Relaxed crystal structures

CsZr2Te3 (P-6m2), relaxed in r2SCAN:
{"group": "P-6m2", "cell": {"a": 4.151, "c": 12.644}, "sites": [["Cs", "1b", 0, 0, 0.5], ["Te", "1a", 0, 0, 0], ["Zr", "2h", "1/3", "2/3", 0.1392], ["Te", "2i", "2/3", "1/3", 0.2741]]}

CsZr2Te3 (P-6m2), relaxed in PBEsol:
{"group": "P-6m2", "cell": {"a": 3.939, "c": 12.965}, "sites": [["Cs", "1b", 0, 0, 0.5], ["Te", "1a", 0, 0, 0], ["Zr", "2h", "1/3", "2/3", 0.1433], ["Te", "2i", "2/3", "1/3", 0.281]]}

Cs4Zr6SbTe11 (Pm), relaxed in r2SCAN:
{"group": "Pm", "cell": {"a": 7.131, "b": 12.339, "c": 9.652, "beta": 104.16}, "sites": [["Cs", "2c", 0.1667, 0.3326, 0.5], ["Cs", "2c", 0.6667, 0.1671, 0.5006], ["Zr", "1a", 0.0091, 0, -0.0004], ["Zr", "2c", -0.0046, 0.3329, -0.0031], ["Zr", "1b", 0.4928, 0.5, -0.0058], ["Zr", "2c", 0.4949, 0.1616, 0.0003], ["Sb", "1a", 0.3916, 0, 0.1865], ["Te", "2c", 0.3917, 0.3346, 0.1812], ["Te", "1b", 0.8873, 0.5, 0.1816], ["Te", "2c", 0.8938, 0.1657, 0.1823], ["Te", "1a", 0.6034, 0, 0.8131], ["Te", "2c", 0.6026, 0.3332, 0.8133], ["Te", "1b", 0.0969, 0.5, 0.8107], ["Te", "2c", 0.1042, 0.1658, 0.8113]]}

K4Zr6SbTe11 (Pm), relaxed in r2SCAN:
{"group": "Pm", "cell": {"a": 7.095, "b": 12.284, "c": 8.965, "beta": 105.24}, "sites": [["K", "2c", 0.1667, 0.3327, 0.5], ["K", "2c", 0.6655, 0.1668, 0.5009], ["Zr", "1a", 0.0084, 0, 0.0005], ["Zr", "2c", -0.0037, 0.3325, -0.0029], ["Zr", "1b", 0.495, 0.5, -0.005], ["Zr", "2c", 0.4949, 0.1614, 0.0007], ["Sb", "1a", 0.3969, 0, 0.2029], ["Te", "2c", 0.3977, 0.3347, 0.1978], ["Te", "1b", 0.8939, 0.5, 0.1978], ["Te", "2c", 0.8996, 0.1658, 0.1992], ["Te", "1a", 0.5986, 0, 0.7975], ["Te", "2c", 0.5978, 0.3331, 0.7976], ["Te", "1b", 0.0933, 0.5, 0.7953], ["Te", "2c", 0.0986, 0.1657, 0.795]]}

Rb4Zr6SbTe11 (Pm), relaxed in r2SCAN:
{"group": "Pm", "cell": {"a": 7.111, "b": 12.32, "c": 9.282, "beta": 104.7}, "sites": [["Rb", "2c", 0.1667, 0.3326, 0.5], ["Rb", "2c", 0.6663, 0.1668, 0.501], ["Zr", "1a", 0.0094, 0, 0.0001], ["Zr", "2c", -0.0039, 0.3329, -0.003], ["Zr", "1b", 0.4938, 0.5, -0.0053], ["Zr", "2c", 0.4955, 0.1617, 0.0005], ["Sb", "1a", 0.3951, 0, 0.1947], ["Te", "2c", 0.3952, 0.3346, 0.1898], ["Te", "1b", 0.8912, 0.5, 0.19], ["Te", "2c", 0.8974, 0.1658, 0.1909], ["Te", "1a", 0.6013, 0, 0.8052], ["Te", "2c", 0.6002, 0.3332, 0.8052], ["Te", "1b", 0.095, 0.5, 0.8026], ["Te", "2c", 0.1017, 0.1659, 0.8031]]}

Cs2Zr11NbTe8 (Cmmm), relaxed in r2SCAN:
{"group": "Cmmm", "cell": {"a": 10.647, "b": 10.651, "c": 11.888}, "sites": [["Nb", "2a", 0, 0, 0], ["Zr", "2b", 0.5, 0, 0], ["Zr", "4e", 0.25, 0.25, 0], ["Zr", "8o", 0.2473, 0, 0.1401], ["Zr", "8n", 0, 0.2475, 0.1428], ["Te", "4k", 0, 0, 0.2527], ["Te", "4l", 0, 0.5, 0.2531], ["Te", "8m", 0.25, 0.25, 0.255], ["Cs", "4h", 0.2515, 0, 0.5]]}

Rb2Zr11NbTe8 (Cmmm), relaxed in r2SCAN:
{"group": "Cmmm", "cell": {"a": 10.643, "b": 10.645, "c": 11.49}, "sites": [["Nb", "2a", 0, 0, 0], ["Zr", "2b", 0.5, 0, 0], ["Zr", "4e", 0.25, 0.25, 0], ["Zr", "8o", 0.2473, 0, 0.1449], ["Zr", "8n", 0, 0.2475, 0.1477], ["Te", "4k", 0, 0, 0.2618], ["Te", "4l", 0, 0.5, 0.262], ["Te", "8m", 0.25, 0.25, 0.2641], ["Rb", "4h", 0.2521, 0, 0.5]]}

Cs2Zr11NbTe8 (P4mm), relaxed in r2SCAN:
{"group": "P4mm", "cell": {"a": 7.507, "c": 11.944}, "sites": [["Nb", "1a", 0, 0, 0.128], ["Zr", "1b", 0.5, 0.5, 0.1338], ["Zr", "2c", 0.5, 0, 0.131], ["Zr", "4d", 0.2462, 0.2462, -0.0109], ["Zr", "1a", 0, 0, 0.8428], ["Zr", "1b", 0.5, 0.5, 0.8462], ["Zr", "2c", 0.5, 0, 0.8456], ["Te", "4d", 0.2451, 0.2451, 0.2425], ["Te", "4d", 0.2506, 0.2506, 0.7339], ["Cs", "2c", 0.5, 0, 0.4888]]}

Cs2Zr11NbTe8 (Pmma), relaxed in r2SCAN:
{"group": "Pmma", "cell": {"a": 7.532, "b": 11.894, "c": 15.047}, "sites": [["Nb", "2a", 0, 0, 0], ["Zr", "2c", 0, 0, 0.5], ["Zr", "4i", 0.0006, 0, 0.2519], ["Zr", "4k", 0.25, 0.1366, 0.1205], ["Zr", "4k", 0.25, 0.148, 0.3742], ["Zr", "4k", 0.25, 0.1448, 0.6258], ["Zr", "4k", 0.25, 0.1389, 0.8793], ["Te", "4g", 0, 0.2532, 0], ["Te", "4h", 0, 0.256, 0.5], ["Te", "8l", -0.0002, 0.2541, 0.2477], ["Cs", "2f", 0.25, 0.5, 0.1245], ["Cs", "2f", 0.25, 0.5, 0.6273]]}

K2Zr11NbTe8 (Cmmm), relaxed in r2SCAN:
{"group": "Cmmm", "cell": {"a": 10.635, "b": 10.638, "c": 11.162}, "sites": [["Nb", "2a", 0, 0, 0], ["Zr", "2b", 0.5, 0, 0], ["Zr", "4e", 0.25, 0.25, 0], ["Zr", "8o", 0.2472, 0, 0.149], ["Zr", "8n", 0, 0.2475, 0.1521], ["Te", "4k", 0, 0, 0.2698], ["Te", "4l", 0, 0.5, 0.2699], ["Te", "8m", 0.25, 0.25, 0.2721], ["K", "4h", 0.2528, 0, 0.5]]}

K2Zr11NbTe8 (Pmma), relaxed in r2SCAN:
{"group": "Pmma", "cell": {"a": 7.513, "b": 11.16, "c": 15.067}, "sites": [["Nb", "2a", 0, 0, 0], ["Zr", "2c", 0, 0, 0.5], ["Zr", "4i", 0.0011, 0, 0.2522], ["Zr", "4k", 0.25, 0.145, 0.1206], ["Zr", "4k", 0.25, 0.1573, 0.3743], ["Zr", "4k", 0.25, 0.1534, 0.6259], ["Zr", "4k", 0.25, 0.1479, 0.879], ["Te", "4g", 0, 0.2695, 0], ["Te", "4h", 0, 0.2729, 0.5], ["Te", "8l", -0.0003, 0.2708, 0.2478], ["K", "2f", 0.25, 0.5, 0.1254], ["K", "2f", 0.25, 0.5, 0.6278]]}

K2Zr11NbTe8 (Amm2), relaxed in r2SCAN:
{"group": "Amm2", "cell": {"a": 5.331, "b": 5.331, "c": 40.544}, "sites": [["K", "2b", 0.5, 0, 0], ["K", "2a", 0, 0, 0.5], ["Te", "2a", 0, 0, 0.0605], ["Te", "2b", 0.5, 0, 0.5594], ["Zr", "2b", 0.5, 0, 0.0951], ["Zr", "2a", 0, 0, 0.5951], ["Nb", "2a", 0, 0, 0.1345], ["Zr", "2b", 0.5, 0, 0.6343], ["Zr", "2b", 0.5, 0, 0.1763], ["Zr", "2a", 0, 0, 0.6763], ["Te", "2a", 0, 0, 0.2076], ["Te", "2b", 0.5, 0, 0.7087], ["Te", "2a", 0, 0, 0.9392], ["Te", "2b", 0.5, 0, 0.4392], ["Zr", "2b", 0.5, 0, 0.9051], ["Zr", "2a", 0, 0, 0.4051], ["Zr", "2a", 0, 0, 0.8636], ["Zr", "2b", 0.5, 0, 0.3636], ["Zr", "2b", 0.5, 0, 0.8199], ["Zr", "2a", 0, 0, 0.3199], ["Te", "2a", 0, 0, 0.7887], ["Te", "2b", 0.5, 0, 0.2887]]}
